Relaxed surfaces of CuAu3Ti4 (P4mm)

Miller indices refer to the conventional cell with roughly a = 3.2 Å, c = 12.0 Å. A slab's termination, or an adsorbate's site, needn't be the most stable one. Unless it was free, the lattice is the bulk crystal's, which may come from another functional.

A (001) slab (3 Au, 1 Cu and 4 Ti atoms), relaxed in PBEsol with the first 4 atoms held:
8
Lattice="3.251 0 0 0 3.251 0 0 0 24.9443" pbc="T T F"
Ti 1.625 1.625 10.372
Cu 0 0 11.669
Au 1.625 1.625 13.116
Ti 0 0 14.56
Au 1.625 1.625 7.314
Ti 0 0 8.746
Ti 1.625 1.625 16.223
Au 0 0 17.647

A (110) slab (15 Au, 5 Cu and 20 Ti atoms), relaxed in PBEsol:
40
Lattice="4.5975 0 0 0 11.9624 0 0 0 23.8951" pbc="T T F"
Au 0 5.887 7.255
Au 2.299 7.669 7.27
Au 2.299 1.5 7.365
Ti 2.299 4.605 7.421
Ti 0 8.958 7.432
Cu 0 11.939 7.42
Ti 0 2.844 7.456
Ti 2.299 10.715 7.543
Ti 2.299 2.921 9.638
Ti 0 4.552 9.611
Au 2.299 5.95 9.65
Ti 2.299 9.012 9.632
Ti 0 10.631 9.636
Cu 2.299 0.018 9.702
Au 0 1.447 9.697
Au 0 7.605 9.652
Au 2.299 1.466 11.948
Ti 0 2.921 11.948
Ti 2.299 4.544 11.948
Au 0 5.921 11.948
Au 2.299 7.631 11.948
Ti 0 9.03 11.948
Ti 2.299 10.644 11.948
Cu 0 11.943 11.948
Cu 2.299 0.018 14.193
Au 0 1.447 14.198
Au 2.299 5.95 14.245
Au 0 7.605 14.243
Ti 2.299 2.921 14.257
Ti 0 4.552 14.284
Ti 2.299 9.012 14.263
Ti 0 10.631 14.259
Ti 0 2.844 16.439
Ti 2.299 10.715 16.352
Au 2.299 1.5 16.53
Ti 2.299 4.605 16.474
Ti 0 8.958 16.463
Cu 0 11.939 16.476
Au 0 5.887 16.64
Au 2.299 7.669 16.625

A (111) slab (15 Au, 5 Cu and 20 Ti atoms), relaxed in PBEsol with the first 15 atoms held:
40
Lattice="4.5975 0 0 2.2988 12.1812 0 0 0 25.6631" pbc="T T F"
Ti 2.299 1.537 10.968
Ti 4.598 3.151 11.278
Au 2.299 4.517 11.541
Au 4.598 6.204 11.865
Ti 2.299 7.578 12.129
Ti 4.598 9.171 12.435
Cu 2.299 10.445 12.68
Au 4.598 11.866 12.953
Ti 4.598 1.103 13.226
Ti 2.299 2.717 13.536
Au 4.598 4.083 13.798
Au 2.299 5.77 14.122
Ti 4.598 7.145 14.387
Ti 2.299 8.737 14.693
Cu 4.598 10.012 14.938
Au 4.598 7.193 7.477
Ti 2.299 8.47 7.757
Ti 4.598 10.092 8.148
Cu 2.299 11.295 8.239
Au 2.299 0.614 8.463
Ti 4.598 1.917 8.796
Au 4.598 4.813 9.007
Ti 2.299 3.597 9.114
Au 2.299 6.521 9.505
Ti 4.598 7.994 9.914
Ti 2.299 9.59 10.197
Cu 4.598 10.9 10.493
Au 4.598 0.113 10.732
Au 2.299 11.432 15.153
Ti 2.299 0.679 15.47
Ti 4.598 2.289 15.768
Au 2.299 3.759 16.157
Ti 2.299 6.689 16.544
Au 4.598 5.461 16.647
Ti 4.598 8.37 16.811
Cu 2.299 9.562 17.127
Au 4.598 11.035 17.461
Ti 4.598 0.165 17.605
Ti 2.299 1.818 17.912
Au 4.598 3.089 18.201
